Relaxed structures from a DFT study of these cases:
- a full inhibitor layer of methanesulfonic acid (bound by MeSO3H + OH* → CH3SO3* + H2O) on methylated amorphous SiO2 (a model of SiOCH), with 2.8 Si-CH3 and 1.4 OH per nm²
- an inhibitor layer of methanesulfonic acid (bound by MeSO3H + OH* → CH3SO3* + H2O) on methylated amorphous SiO2 (a model of SiOCH), with 2.8 Si-CH3 and 1.4 OH per nm²

They can include metastable forms and reference structures, such as a clean host or a free molecule. Learned potentials proposed many of the starting structures, and made any amorphous part.

A slab (C4H20O56Si29), relaxed in r2SCAN+rVV10 with the first 34 atoms held:
109
Lattice="12.0481 0 0 -0.1842 12.0409 0 0 0 30" pbc="T T F"
H 6.495 8.504 6
H 1.397 2.37 6.221
H 5.891 4.253 6.189
H 11.44 11.547 6.235
O 0.269 11.591 6.618
O 0.771 2.226 6.933
O 8.161 3.645 7.092
H 10.633 4.226 7.212
Si 6.606 3.958 7.436
Si 6.571 8.685 7.449
Si 0.771 0.764 7.654
O 7.192 10.182 7.744
H 2.94 4.14 7.884
Si 9.444 3.98 8.027
O 5.941 2.668 8.148
O 7.549 7.546 8.092
O 5.076 8.57 8.086
O 2.237 0.405 8.21
O 6.488 5.182 8.481
O 9.145 0.083 8.704
O 11.695 0.874 8.784
O 9.067 5.368 8.81
O 3.884 10.753 8.875
O 9.703 2.679 8.951
Si 7.654 6.183 8.968
Si 7.948 10.878 9.001
Si 3.326 0.06 9.346
Si 10.2 1.178 9.301
Si 4.285 9.267 9.312
O 8.806 9.659 9.647
O 2.968 8.441 9.835
O 6.863 11.426 10.101
O 5.329 9.28 10.562
O 2.308 11.819 10.685
Si 3.013 4.297 9.331
O 3.008 5.892 9.471
O 4.473 1.164 9.663
Si 5.367 2.515 9.67
O 4.383 3.745 9.99
O 1.8 3.595 10.151
O 7.306 6.465 10.516
Si 2.849 7.024 10.582
O 6.539 2.63 10.807
O 10.324 1.085 10.903
Si 9.203 9.482 11.211
O 1.408 6.794 11.294
O 10.683 10.027 11.473
O 11.728 3.254 11.551
O 4.137 7.032 11.582
Si 1.3 3.314 11.668
O 9.019 7.97 11.72
Si 7.093 11.466 11.715
Si 10.469 2.325 11.935
O 9.044 3.151 11.879
Si 4.968 8.402 11.918
Si 7.577 2.413 12.038
Si 7.674 7.093 11.953
Si 2.009 0.294 12.132
O 7.929 0.848 12.061
O 8.183 10.357 12.097
O 1.97 1.928 12.216
O 0.319 11.83 12.335
O 6.409 7.969 12.517
O 1.69 4.574 12.643
O 5.865 11.26 12.744
Si 1.161 6.12 12.756
Si 11.441 10.597 12.777
O 3.971 9.248 12.866
O 8 5.966 13.035
O 0.282 9.347 13.276
O 2.738 11.62 13.264
O 10.766 1.797 13.42
O 11.702 6.124 13.361
O 7.065 2.761 13.536
H 9.209 3.893 13.731
O 1.937 7.167 13.746
O 10.421 11.225 13.891
Si 3.355 10.28 13.957
Si 1.137 8.474 14.345
Si 5.964 11.247 14.411
Si 10.308 0.683 14.503
O 9.168 4.277 14.617
Si 8.502 5.77 14.576
H 7.044 9.114 14.738
H 8.274 10.368 14.708
O 8.766 1.01 14.823
O 6.217 0.731 14.925
Si 7.372 1.867 14.907
Si 11.302 6.48 14.94
O 2.259 9.505 14.881
O 4.531 10.71 14.949
O 9.711 6.806 14.956
C 7.272 10.132 15.055
H 6.228 5.473 15.431
O 0.059 7.857 15.38
C 7.103 6.05 15.731
H 6.83 7.107 15.715
H 11.407 4.174 15.795
O 11.122 0.861 15.889
H 11.933 0.367 16.014
H 0.88 5.05 16.052
C 11.838 5.135 16.072
H 7.259 10.163 16.147
C 7.243 2.77 16.496
H 6.34 3.377 16.543
H 8.108 3.394 16.699
H 7.358 5.792 16.759
H 11.548 5.363 17.1
H 7.169 2.011 17.279
